Relaxed surfaces of TiTa2PSi2Co3 (Imm2)

Miller indices refer to the conventional cell with roughly a = 3.9 Å, b = 11.7 Å, c = 5.5 Å. A slab's termination, or an adsorbate's site, needn't be the most stable one. Unless it was free, the lattice is the bulk crystal's, which may come from another functional.

A (130) slab (24 Co, 8 P, 16 Si, 16 Ta and 8 Ti atoms), relaxed in r2SCAN+rVV10:
72
Lattice="5.5254 0 0 0 16.5931 0 0 0 26.0014" pbc="T T F"
Co 4.048 1.396 7.586
Co 1.408 9.674 7.615
Co 1.376 15.162 7.673
Si 5.431 2.784 8.807
Ta 2.619 2.888 8.826
Ta 2.907 8.201 8.845
Si 0.068 8.327 8.797
Si 2.729 11.016 8.836
Ta 5.432 11.172 8.833
Si 2.759 16.58 8.789
Ta 0.005 0.025 8.888
P 2.755 5.536 8.923
Ti 5.487 5.54 8.87
Ti 2.877 13.721 8.875
P 0.077 13.829 8.891
Co 1.369 6.885 10.228
Co 4.159 15.181 10.234
Co 1.399 1.45 10.255
Co 4.121 4.161 10.255
Co 4.172 9.697 10.259
Co 1.373 12.423 10.265
Si 0.009 0.027 11.639
Ta 2.778 0.004 11.586
P 2.749 2.777 11.607
Ti 5.494 2.774 11.617
Si 0 5.514 11.592
Ta 2.767 5.545 11.65
Ta 0.009 8.287 11.607
Si 2.764 8.317 11.615
P 0.001 11.061 11.614
Ti 2.76 11.058 11.619
Ta 0.03 13.833 11.637
Si 2.787 13.803 11.597
Co 4.114 1.392 12.999
Co 1.391 4.134 12.985
Co 4.154 6.932 13.016
Co 1.351 9.673 13.003
Co 4.179 12.421 12.99
Co 1.416 15.238 13.012
P 2.764 0.005 14.388
Ti 5.523 0.008 14.382
Si 0.002 2.749 14.386
Ta 2.772 2.779 14.394
Ta 0.004 5.521 14.351
Si 2.763 5.552 14.41
Ti 2.731 8.292 14.384
P 5.512 8.289 14.395
Si 2.772 11.039 14.363
Ta 0.016 11.062 14.415
Ta 2.792 13.826 14.364
Si 0.024 13.856 14.404
Co 1.41 1.368 15.742
Co 1.359 6.904 15.747
Co 4.162 9.616 15.746
Co 4.136 15.236 15.736
Co 4.132 4.181 15.773
Co 1.397 12.478 15.767
Ti 2.725 5.526 17.131
P 5.518 5.53 17.078
Ta 2.768 11.041 17.113
P 2.839 13.83 17.11
Ti 0.114 13.938 17.126
Si 5.492 0.05 17.166
Si 2.831 2.739 17.204
Ta 0.145 2.865 17.156
Ta 5.382 8.178 17.175
Si 2.668 8.282 17.194
Si 5.522 11.079 17.213
Ta 2.67 16.487 17.168
Co 4.138 12.497 18.329
Co 4.17 1.392 18.386
Co 1.286 9.67 18.415

A (010) slab (9 Co, 3 P, 6 Si, 6 Ta and 3 Ti atoms), relaxed in r2SCAN+rVV10 with the first 9 atoms held:
27
Lattice="3.9137 0 0 0 5.5254 0 0 0 30.5626" pbc="T T F"
Co 0 1.351 13.312
Ti 1.957 2.738 13.312
P 1.957 5.515 13.312
Si 0 2.768 15.237
Co 1.957 4.16 15.239
Ta 0 0.011 15.283
Co 0 1.397 17.249
Ta 1.957 2.774 17.205
Si 1.957 0.006 17.25
Ti 0 0.129 7.448
P 0 2.902 7.535
Co 1.957 4.166 7.52
Si 1.957 0.014 9.353
Co 0 1.362 9.379
Ta 1.957 2.776 9.405
Ta 0 0.004 11.344
Si 0 2.766 11.391
Co 1.957 4.164 11.38
P 0 2.755 19.168
Co 1.957 4.116 19.179
Ti 0 5.496 19.177
Co 0 1.36 21.109
Si 1.957 5.519 21.126
Ta 1.957 2.766 21.152
Co 1.957 4.222 23.027
Ta 0 0.172 23.086
Si 0 2.914 23.069

A (031) slab (12 Co, 4 P, 8 Si, 8 Ta and 4 Ti atoms), relaxed in r2SCAN+rVV10 with the first 18 atoms held:
36
Lattice="3.9137 0 0 1.9569 10.1519 0 0 0 26.1082" pbc="T T F"
Si 3.914 9.045 10.641
P 3.914 2.247 10.656
Si 1.957 5.627 10.689
Co 3.914 0.028 11.446
Co 1.957 3.358 11.441
Co 3.914 6.764 11.491
Ti 3.914 4.491 12.243
Ta 1.957 1.127 12.277
Ta 1.957 7.914 12.25
Si 1.957 3.404 13.832
P 3.914 6.758 13.846
Si 1.957 10.138 13.879
Co 3.914 4.539 14.636
Co 1.957 7.869 14.632
Co 1.957 1.123 14.682
Ta 3.914 2.273 15.441
Ti 3.914 9.002 15.434
Ta 1.957 5.638 15.467
Si 1.957 1.116 7.731
Si 3.914 4.5 7.661
P 1.957 7.915 7.732
Co 1.957 5.675 8.243
Co 3.914 8.994 8.248
Co 3.914 2.244 8.33
Ta 1.957 3.399 9.04
Ti 1.957 10.136 9.028
Ta 3.914 6.766 9.063
P 1.957 1.108 17.059
Si 3.914 4.513 17.117
Si 1.957 7.905 17.052
Co 3.914 2.196 17.819
Co 3.914 9.053 17.84
Co 1.957 5.655 17.873
Ti 1.957 3.341 18.556
Ta 3.914 6.792 18.637
Ta 1.957 10.138 18.625

A (051) slab (15 Co, 5 P, 10 Si, 10 Ta and 5 Ti atoms), relaxed in r2SCAN+rVV10 with the first 17 atoms held:
45
Lattice="3.9137 0 0 1.9569 15.006 0 0 0 26.0464" pbc="T T F"
Si 3.914 1.01 11.081
Ta 1.957 6.87 11.431
Co 1.957 2.291 11.623
P 3.914 12.706 11.767
Ta 3.914 3.576 12.121
Co 1.957 13.959 12.299
Si 1.957 9.426 12.466
Ti 1.957 0.23 12.841
Co 3.914 10.706 13.011
Si 3.914 6.096 13.24
Ta 1.957 11.956 13.59
Co 1.957 7.378 13.782
P 1.957 2.787 13.926
Ta 3.914 8.663 14.279
Co 3.914 4.039 14.458
Si 1.957 14.512 14.625
Ti 1.957 5.317 15
P 3.914 2.796 7.748
Co 1.957 3.87 8.101
Si 3.914 14.323 8.368
Ti 3.914 5.29 8.623
Co 3.914 0.591 8.684
Ta 1.957 1.84 9.245
Si 1.957 10.994 9.157
Co 3.914 12.22 9.495
P 3.914 7.665 9.72
Ta 1.957 13.514 9.936
Co 1.957 8.853 10.098
Si 1.957 4.374 10.322
Ti 3.914 10.127 10.645
Co 3.914 5.597 10.872
Co 1.957 0.756 15.173
Si 3.914 11.232 15.448
Ta 3.914 2.027 15.721
Co 1.957 12.494 15.932
P 1.957 7.886 16.106
Ta 3.914 13.806 16.501
Co 3.914 9.1 16.611
Si 3.914 4.603 16.794
Ti 1.957 10.392 17.09
Co 1.957 5.889 17.321
Si 1.957 1.406 17.54
Ta 3.914 7.124 17.874
Co 3.914 2.652 18.018
Ta 1.957 3.908 18.598

A (100) slab (18 Co, 6 P, 12 Si, 12 Ta and 6 Ti atoms), relaxed in r2SCAN+rVV10:
54
Lattice="5.5254 0 0 0 11.7249 0 0 0 24.6844" pbc="T T F"
Ta 5.44 3.887 7.427
Ta 5.44 7.838 7.427
Ti 5.381 0 7.465
Co 1.368 1.926 7.52
Si 2.669 3.926 7.477
Si 2.669 7.799 7.477
Co 1.368 9.799 7.52
P 2.631 0 7.572
Co 1.316 5.862 7.594
Co 4.188 0 9.417
Si 0.04 1.938 9.385
Ta 2.81 1.968 9.392
Co 4.229 3.934 9.392
P 0.011 5.862 9.393
Ti 2.773 5.862 9.406
Co 4.229 7.791 9.392
Si 0.04 9.787 9.385
Ta 2.81 9.757 9.392
Ti 0.022 0 11.36
P 2.787 0 11.374
Co 1.43 1.93 11.357
Ta 0.047 3.893 11.364
Si 2.803 3.938 11.367
Co 1.382 5.862 11.368
Ta 0.047 7.832 11.364
Si 2.803 7.787 11.367
Co 1.43 9.795 11.357
Co 4.145 0 13.316
Si 0.04 1.925 13.317
Ta 2.81 1.969 13.32
Co 4.192 3.932 13.328
P 0.025 5.862 13.31
Ti 2.785 5.862 13.325
Co 4.192 7.793 13.328
Si 0.04 9.8 13.317
Ta 2.81 9.756 13.32
Ti 0.01 0 15.278
P 2.774 0 15.291
Co 1.466 1.929 15.293
Ta 0.048 3.894 15.293
Si 2.803 3.924 15.299
Co 1.425 5.862 15.267
Ta 0.048 7.831 15.293
Si 2.803 7.801 15.299
Co 1.466 9.796 15.293
Co 4.078 0 17.09
P 5.394 5.862 17.112
Si 5.432 1.936 17.207
Co 4.131 3.937 17.165
Ti 2.618 5.862 17.219
Co 4.131 7.788 17.165
Si 5.432 9.789 17.207
Ta 2.677 1.976 17.257
Ta 2.677 9.749 17.257

A (132) slab (18 Co, 6 P, 12 Si, 12 Ta and 6 Ti atoms), relaxed in r2SCAN+rVV10 with the first 18 atoms held:
54
Lattice="6.7698 0 0 -0.0077 9.5812 0 0 0 24.7193" pbc="T T F"
Si 1.099 1.596 11.37
Co 3.4 2.389 11.406
Ti 5.648 3.211 11.363
Si 3.404 4.79 11.399
Co 5.649 5.609 11.359
Ta 1.132 6.384 11.397
P 5.639 7.993 11.373
Co 1.09 8.776 11.378
Ta 3.358 9.577 11.381
P 4.515 1.608 13.328
Co 6.737 2.392 13.332
Ta 2.234 3.193 13.335
Si 6.737 4.793 13.325
Ti 4.517 6.407 13.318
Co 4.518 8.806 13.314
Co 2.269 5.585 13.36
Si 2.272 7.987 13.354
Ta 0.001 9.58 13.351
Ta 5.79 3.046 7.433
P 1.206 1.559 7.51
Co 3.433 2.341 7.54
Ti 1.12 6.387 7.487
Si 5.69 7.93 7.469
Ta 3.488 9.504 7.488
Si 3.58 4.641 7.582
Co 5.722 5.492 7.609
Co 1.127 8.822 7.562
Ti 0.008 0.009 9.402
Si 4.533 1.605 9.423
Co 6.746 2.437 9.423
Ta 2.254 3.178 9.428
P 0.009 4.776 9.412
Co 2.211 5.589 9.39
Ta 4.492 6.391 9.412
Si 2.218 7.988 9.39
Co 4.486 8.798 9.44
Ti 3.382 0.011 15.288
Si 1.139 1.593 15.335
Co 3.38 2.428 15.3
Ta 5.647 3.214 15.316
P 3.391 4.797 15.294
Co 5.577 5.622 15.285
Ta 1.107 6.389 15.298
Si 5.607 8.005 15.3
Co 1.106 8.797 15.31
Si 4.698 1.453 17.114
Co 2.326 5.567 17.113
Co 0.051 2.355 17.184
Ti 2.307 3.192 17.214
Ta 4.611 6.336 17.246
P 2.332 7.95 17.207
Co 4.537 8.748 17.168
Si 0.067 4.752 17.271
Ta 0.141 9.46 17.29

A (010) slab (18 Co, 6 P, 12 Si, 12 Ta and 6 Ti atoms), relaxed in r2SCAN+rVV10:
54
Lattice="6.7711 0 0 2.2467 6.3875 0 0 0 32.4874" pbc="T T F"
Co 2.309 4.148 7.606
P 6.9 4.799 7.635
Ti 6.501 0.007 7.757
Ta 3.528 0.083 9.282
Co 1.155 0.784 9.404
Ta 1.191 3.19 9.424
Co 5.641 4.017 9.359
Si 3.476 4.846 9.415
Si 5.682 1.673 9.454
Ta 4.482 3.18 11.341
Co 4.504 0.771 11.367
Si 2.259 1.559 11.367
Co 2.244 3.984 11.407
Si 6.729 4.781 11.352
Ta 2.243 6.364 11.363
Co 1.091 0.76 13.317
P 5.616 1.571 13.312
Ti 7.858 3.157 13.303
Co 5.594 3.955 13.3
P 3.356 4.767 13.323
Ti 5.599 6.354 13.309
Co 4.512 0.788 15.239
Si 2.245 1.582 15.237
Co 2.25 3.982 15.239
Si 6.754 4.773 15.233
Ta 4.506 3.181 15.281
Ta 2.242 6.375 15.285
Co 1.127 0.788 17.249
Ta 1.119 3.181 17.202
Co 5.635 3.982 17.248
Ta 5.629 6.375 17.206
Si 5.631 1.58 17.255
Si 3.369 4.775 17.251
Co 4.47 0.761 19.187
P 2.232 1.573 19.165
Ti 4.476 3.161 19.178
Co 2.215 3.954 19.17
P 6.739 4.765 19.175
Ti 8.981 6.35 19.184
Co 1.121 0.791 21.081
Si 5.606 1.587 21.136
Ta 1.119 3.17 21.125
Co 5.627 3.965 21.12
Si 3.382 4.753 21.12
Ta 5.606 6.374 21.147
Si 6.805 4.866 23.034
Co 4.518 0.824 23.128
Si 2.352 1.653 23.072
Co 2.278 3.978 23.083
Ta 2.314 6.384 23.063
Ta 4.652 3.277 23.205
Ti 7.624 3.2 24.731
Co 1.186 0.954 24.882
P 5.777 1.605 24.852

A (130) slab (36 Co, 12 P, 24 Si, 24 Ta and 12 Ti atoms), relaxed in r2SCAN+rVV10 with the first 42 atoms held:
108
Lattice="5.5254 0 0 0 16.5931 0 0 0 31.5324" pbc="T T F"
Co 4.113 1.385 13.001
Co 1.397 4.131 12.981
Co 4.16 6.935 13.02
Co 1.351 9.681 13.001
Co 4.16 12.427 12.981
Co 1.397 15.232 13.02
P 2.752 0 14.383
Ti 5.501 0 14.383
Si 0.006 2.745 14.363
Ta 2.774 2.777 14.395
Ta 0.011 5.52 14.372
Si 2.768 5.552 14.404
Ti 2.738 8.297 14.383
P 5.515 8.297 14.383
Si 2.768 11.041 14.363
Ta 0.011 11.074 14.395
Si 0.006 13.848 14.404
Ta 2.774 13.816 14.372
Co 1.397 1.361 15.747
Co 4.16 9.658 15.747
Co 4.16 4.166 15.786
Co 1.351 6.912 15.766
Co 1.397 12.463 15.786
Co 4.113 15.208 15.766
Ta 0.011 2.75 17.137
Ti 2.738 5.527 17.149
P 5.515 5.527 17.149
Si 2.768 8.272 17.128
Ta 2.774 11.047 17.137
P 2.752 13.824 17.149
Ti 5.501 13.824 17.149
Si 0.006 16.569 17.128
Ta 2.774 0.008 17.16
Si 2.768 2.782 17.17
Ta 0.011 8.304 17.16
Si 0.006 11.079 17.17
Co 1.351 4.143 18.532
Co 4.16 6.888 18.512
Co 4.113 12.439 18.532
Co 1.397 15.185 18.512
Co 4.16 1.397 18.551
Co 1.397 9.693 18.551
Co 4.045 1.396 7.587
Co 1.404 9.672 7.614
Co 1.367 15.165 7.671
Si 5.43 2.785 8.806
Ta 2.617 2.888 8.83
Ta 2.906 8.2 8.845
Si 0.067 8.327 8.798
Si 2.723 11.017 8.833
Ta 5.427 11.171 8.828
Si 2.753 16.581 8.79
Ta 5.524 0.025 8.89
P 2.754 5.535 8.926
Ti 5.487 5.541 8.877
Ti 2.868 13.723 8.874
P 0.068 13.83 8.889
Co 1.37 6.887 10.232
Co 4.149 15.182 10.235
Co 1.396 1.447 10.257
Co 4.122 4.161 10.258
Co 4.17 9.698 10.258
Co 1.364 12.425 10.262
Si 0 0.025 11.64
Ta 2.768 -0.001 11.59
P 2.747 2.776 11.609
Ti 5.493 2.774 11.614
Si 0.003 5.514 11.604
Ta 0.01 8.288 11.608
Si 2.766 8.319 11.618
Ti 2.753 11.061 11.615
P 5.519 11.063 11.608
Ta 0.018 13.834 11.635
Si 2.773 13.804 11.6
Ta 2.771 5.548 11.651
Si 2.766 0.013 19.928
Ti 2.731 2.753 19.918
P 5.51 2.751 19.924
Ta 0.005 5.528 19.943
Si 2.763 5.502 19.893
Si 0.011 8.317 19.932
Ta 2.78 8.287 19.898
P 2.756 11.057 19.925
Ti 5.516 11.059 19.917
Si 0.003 13.802 19.915
Ta 2.772 13.832 19.924
Ta 0.008 16.573 19.881
Co 1.359 1.366 21.275
Co 4.158 4.08 21.275
Co 1.386 6.938 21.297
Co 4.126 9.695 21.27
Co 1.407 12.422 21.275
Co 4.133 15.234 21.301
Ta 2.762 5.502 22.643
P 2.831 8.29 22.644
P 5.517 16.585 22.607
Ta 5.38 2.639 22.702
Si 2.667 2.743 22.726
Si 5.516 5.539 22.743
Ti 0.106 8.398 22.658
Ta 2.664 10.949 22.704
Si 5.486 11.104 22.699
Si 2.83 13.793 22.734
Ta 0.144 13.92 22.687
Ti 2.725 16.579 22.656
Co 1.282 4.131 23.945
Co 4.13 6.955 23.862
Co 4.167 12.448 23.918

A (100) slab (27 Co, 9 P, 18 Si, 18 Ta and 9 Ti atoms), relaxed in r2SCAN+rVV10 with the first 27 atoms held:
81
Lattice="5.5254 0 0 0 11.7249 0 0 0 30.555" pbc="T T F"
Co 4.113 0 13.321
Si 0.006 1.925 13.321
Ta 2.774 1.97 13.321
Co 4.16 3.936 13.321
Ti 2.738 5.862 13.321
P 5.515 5.862 13.321
Co 4.16 7.789 13.321
Si 0.006 9.8 13.321
Ta 2.774 9.755 13.321
P 2.752 0 15.277
Ti 5.501 0 15.277
Co 1.397 1.926 15.277
Ta 0.011 3.892 15.277
Si 2.768 3.938 15.277
Co 1.351 5.862 15.277
Ta 0.011 7.833 15.277
Si 2.768 7.787 15.277
Co 1.397 9.799 15.277
Co 4.113 0 17.234
Si 0.006 1.925 17.234
Ta 2.774 1.97 17.234
Co 4.16 3.936 17.234
Ti 2.738 5.862 17.234
P 5.515 5.862 17.234
Co 4.16 7.789 17.234
Si 0.006 9.8 17.234
Ta 2.774 9.755 17.234
Ta 5.406 3.887 7.43
Ta 5.406 7.838 7.43
Ti 5.343 0 7.465
Co 1.33 1.924 7.518
Si 2.64 3.924 7.466
Si 2.64 7.8 7.466
Co 1.33 9.801 7.518
P 2.591 0 7.571
Co 1.281 5.862 7.589
Co 4.149 0 9.419
Si 0.004 1.936 9.386
Ta 2.773 1.969 9.39
Co 4.192 3.934 9.391
Ti 2.735 5.862 9.401
P 5.501 5.862 9.393
Co 4.192 7.791 9.391
Si 0.004 9.789 9.386
Ta 2.773 9.756 9.39
P 2.752 0 11.374
Ti 5.511 0 11.362
Co 1.393 1.929 11.357
Ta 0.013 3.893 11.362
Si 2.768 3.938 11.365
Co 1.345 5.862 11.368
Ta 0.013 7.832 11.362
Si 2.768 7.787 11.365
Co 1.393 9.796 11.357
P 2.752 0 19.181
Ti 5.511 0 19.193
Co 1.393 1.929 19.197
Ta 0.013 3.893 19.193
Si 2.768 3.938 19.19
Co 1.345 5.862 19.187
Ta 0.013 7.832 19.193
Si 2.768 7.787 19.19
Co 1.393 9.796 19.197
Co 4.149 0 21.136
Si 0.004 1.936 21.169
Ta 2.773 1.969 21.165
Co 4.192 3.934 21.164
Ti 2.735 5.862 21.154
P 5.501 5.862 21.162
Co 4.192 7.791 21.164
Si 0.004 9.789 21.169
Ta 2.773 9.756 21.165
P 2.591 0 22.984
Co 1.33 1.924 23.037
Co 1.281 5.862 22.966
Co 1.33 9.801 23.037
Ti 5.343 0 23.09
Si 2.64 3.924 23.089
Ta 5.406 3.887 23.125
Si 2.64 7.8 23.089
Ta 5.406 7.838 23.125
